Relaxed structures from a DFT study of CH3CH2C adsorbed on Ru(0001)

They can include metastable forms and reference structures, such as a clean host or a free molecule. Learned potentials proposed many of the starting structures, and made any amorphous part.

A slab (C3H5Ru64), relaxed in rev-vdW-DF2 with the first 32 atoms held:
72
Lattice="10.8425 0 0 -5.4212 9.3898 0 0 0 25" pbc="T T F"
Ru 0 1.565 6
Ru 2.711 1.565 6
Ru 5.421 1.565 6
Ru 8.132 1.565 6
Ru -1.355 3.912 6
Ru 1.355 3.912 6
Ru 4.066 3.912 6
Ru 6.777 3.912 6
Ru -2.711 6.26 6
Ru 0 6.26 6
Ru 2.711 6.26 6
Ru 5.421 6.26 6
Ru -4.066 8.607 6
Ru -1.355 8.607 6
Ru 1.355 8.607 6
Ru 4.066 8.607 6
Ru 1.355 0.783 8.138
Ru 4.066 0.783 8.138
Ru 6.777 0.783 8.138
Ru 9.487 0.783 8.138
Ru 0 3.13 8.138
Ru 2.711 3.13 8.138
Ru 5.421 3.13 8.138
Ru 8.132 3.13 8.138
Ru -1.355 5.477 8.138
Ru 1.355 5.477 8.138
Ru 4.066 5.477 8.138
Ru 6.777 5.477 8.138
Ru -2.711 7.825 8.138
Ru 0 7.825 8.138
Ru 2.711 7.825 8.138
Ru 5.421 7.825 8.138
Ru -4.059 8.603 10.249
Ru 0.012 1.555 10.274
Ru 2.713 1.556 10.273
Ru 5.437 1.565 10.27
Ru 8.128 1.567 10.269
Ru -1.349 3.906 10.267
Ru 1.361 3.908 10.269
Ru 4.074 3.908 10.266
Ru 6.784 3.899 10.269
Ru -2.71 6.26 10.276
Ru 0.006 6.256 10.268
Ru 2.718 6.258 10.27
Ru 5.43 6.264 10.274
Ru -1.356 8.607 10.277
Ru 1.364 8.605 10.267
Ru 4.082 8.602 10.276
Ru 4.107 0.805 12.332
Ru 6.779 0.766 12.333
Ru 9.455 0.802 12.329
Ru 0.01 3.11 12.336
Ru 2.707 3.113 12.334
Ru 5.417 3.134 12.331
Ru 8.146 3.137 12.333
Ru 6.778 5.431 12.33
Ru -1.366 5.492 12.335
Ru 1.359 5.476 12.329
Ru 4.08 5.489 12.335
Ru -0.017 7.826 12.335
Ru 2.732 7.827 12.336
Ru 1.356 0.861 12.403
Ru -2.642 7.784 12.397
Ru 5.357 7.785 12.408
C -4.055 8.608 13.592
C -4.068 8.601 15.101
H 2.517 1.03 15.431
H -4.062 7.551 15.444
H -1.933 8.928 15.418
H -5.024 9.036 15.443
C -2.894 9.362 15.734
H -2.956 9.313 16.831

A slab (C3H5Ru64), relaxed in rev-vdW-DF2 with the first 32 atoms held:
72
Lattice="10.8425 0 0 -5.4212 9.3898 0 0 0 25" pbc="T T F"
Ru 0 1.565 6
Ru 2.711 1.565 6
Ru 5.421 1.565 6
Ru 8.132 1.565 6
Ru -1.355 3.912 6
Ru 1.355 3.912 6
Ru 4.066 3.912 6
Ru 6.777 3.912 6
Ru -2.711 6.26 6
Ru 0 6.26 6
Ru 2.711 6.26 6
Ru 5.421 6.26 6
Ru -4.066 8.607 6
Ru -1.355 8.607 6
Ru 1.355 8.607 6
Ru 4.066 8.607 6
Ru 1.355 0.783 8.138
Ru 4.066 0.783 8.138
Ru 6.777 0.783 8.138
Ru 9.487 0.783 8.138
Ru 0 3.13 8.138
Ru 2.711 3.13 8.138
Ru 5.421 3.13 8.138
Ru 8.132 3.13 8.138
Ru -1.355 5.477 8.138
Ru 1.355 5.477 8.138
Ru 4.066 5.477 8.138
Ru 6.777 5.477 8.138
Ru -2.711 7.825 8.138
Ru 0 7.825 8.138
Ru 2.711 7.825 8.138
Ru 5.421 7.825 8.138
Ru 5.428 1.561 10.249
Ru 0.009 1.563 10.267
Ru 2.727 1.56 10.276
Ru 8.131 1.564 10.277
Ru -1.34 3.913 10.27
Ru 1.352 3.914 10.269
Ru 4.077 3.903 10.274
Ru 6.779 3.903 10.274
Ru 0.007 6.246 10.269
Ru -2.703 6.256 10.266
Ru 2.717 6.254 10.267
Ru 5.427 6.256 10.269
Ru -4.059 8.605 10.27
Ru -1.346 8.611 10.274
Ru 1.356 8.608 10.276
Ru 4.072 8.604 10.268
Ru 1.377 0.785 12.336
Ru 9.471 0.784 12.334
Ru 0.002 3.114 12.333
Ru 2.678 3.149 12.329
Ru 8.173 3.152 12.332
Ru -1.36 5.481 12.331
Ru 1.37 5.484 12.332
Ru 4.075 5.458 12.336
Ru 6.772 5.461 12.334
Ru -2.697 7.837 12.335
Ru 0.002 7.778 12.33
Ru 2.7 7.84 12.335
Ru 5.425 7.823 12.329
Ru 4.001 0.743 12.409
Ru 6.844 0.742 12.397
Ru 5.423 3.209 12.402
C 5.431 1.567 13.592
C 5.41 1.575 15.101
H 7.567 1.592 15.448
H 4.522 2.142 15.434
H 6.824 3.209 15.408
H 5.269 0.536 15.451
C 6.675 2.169 15.737
H 6.591 2.158 16.833

A slab (C3H5Ru64), relaxed in rev-vdW-DF2 with the first 32 atoms held:
72
Lattice="10.8425 0 0 -5.4212 9.3898 0 0 0 25" pbc="T T F"
Ru 0 1.565 6
Ru 2.711 1.565 6
Ru 5.421 1.565 6
Ru 8.132 1.565 6
Ru -1.355 3.912 6
Ru 1.355 3.912 6
Ru 4.066 3.912 6
Ru 6.777 3.912 6
Ru -2.711 6.26 6
Ru 0 6.26 6
Ru 2.711 6.26 6
Ru 5.421 6.26 6
Ru -4.066 8.607 6
Ru -1.355 8.607 6
Ru 1.355 8.607 6
Ru 4.066 8.607 6
Ru 1.355 0.783 8.138
Ru 4.066 0.783 8.138
Ru 6.777 0.783 8.138
Ru 9.487 0.783 8.138
Ru 0 3.13 8.138
Ru 2.711 3.13 8.138
Ru 5.421 3.13 8.138
Ru 8.132 3.13 8.138
Ru -1.355 5.477 8.138
Ru 1.355 5.477 8.138
Ru 4.066 5.477 8.138
Ru 6.777 5.477 8.138
Ru -2.711 7.825 8.138
Ru 0 7.825 8.138
Ru 2.711 7.825 8.138
Ru 5.421 7.825 8.138
Ru -4.059 8.603 10.25
Ru 0.011 1.555 10.274
Ru 2.713 1.555 10.274
Ru 5.436 1.566 10.27
Ru 8.128 1.567 10.269
Ru -1.349 3.906 10.267
Ru 1.361 3.908 10.269
Ru 4.074 3.908 10.266
Ru 6.784 3.899 10.269
Ru -2.71 6.26 10.276
Ru 0.006 6.257 10.268
Ru 2.718 6.258 10.269
Ru 5.43 6.263 10.274
Ru -1.355 8.607 10.276
Ru 1.364 8.605 10.267
Ru 4.082 8.602 10.276
Ru 4.106 0.805 12.332
Ru 6.779 0.766 12.333
Ru 9.454 0.801 12.329
Ru 0.009 3.111 12.335
Ru 2.707 3.114 12.335
Ru 5.416 3.134 12.331
Ru 8.146 3.137 12.333
Ru 6.779 5.431 12.33
Ru -1.366 5.492 12.335
Ru 1.358 5.476 12.329
Ru 4.08 5.489 12.335
Ru -0.016 7.826 12.334
Ru 2.732 7.827 12.336
Ru 1.358 0.863 12.403
Ru -2.644 7.783 12.397
Ru 5.356 7.786 12.409
C -4.055 8.609 13.591
C -4.08 8.627 15.1
H 3.042 0.571 15.398
H -4.848 9.351 15.427
H 6.426 7.635 15.452
H -1.963 8.232 15.464
C -2.728 8.973 15.738
H -2.819 8.993 16.834
